Relaxed crystal structures

Sc5Ru4Pb (P4/mmm), relaxed in r2SCAN:
{"group": "P4/mmm", "cell": {"a": 3.254, "c": 16.862}, "sites": [["Sc", "1a", 0, 0, 0], ["Sc", "2g", 0, 0, 0.1849], ["Sc", "2g", 0, 0, 0.3672], ["Ru", "2h", 0.5, 0.5, 0.0942], ["Ru", "2h", 0.5, 0.5, 0.284], ["Pb", "1d", 0.5, 0.5, 0.5]]}

Ru4Pt3 (I4/mmm), relaxed in r2SCAN:
{"group": "I4/mmm", "cell": {"a": 2.708, "c": 27.245}, "sites": [["Ru", "4e", 0, 0, 0.1381], ["Ru", "4e", 0, 0, 0.4257], ["Pt", "2a", 0, 0, 0], ["Pt", "4e", 0, 0, 0.2886]]}

Sc5Ru4Pb (R-3m), relaxed in r2SCAN:
{"group": "R-3m", "cell": {"a": 4.62, "c": 28.564}, "sites": [["Pb", "3a", 0, 0, 0], ["Sc", "6c", 0, 0, 0.1063], ["Ru", "6c", 0, 0, 0.1992], ["Sc", "6c", 0, 0, 0.2909], ["Ru", "6c", 0, 0, 0.4007], ["Sc", "3b", 0, 0, 0.5]]}

Ru4Pt3 (P-3m1), no spin, relaxed in r2SCAN:
{"group": "P-3m1", "cell": {"a": 2.732, "c": 15.452}, "sites": [["Pt", "1a", 0, 0, 0], ["Pt", "2d", "1/3", "2/3", 0.1532], ["Ru", "2d", "1/3", "2/3", 0.7032], ["Ru", "2d", "1/3", "2/3", 0.4316]]}

RuN (F-43m), relaxed in r2SCAN:
{"group": "F-43m", "cell": {"a": 4.525}, "sites": [["Ru", "4a", 0, 0, 0], ["N", "4c", 0.25, 0.25, 0.25]]}
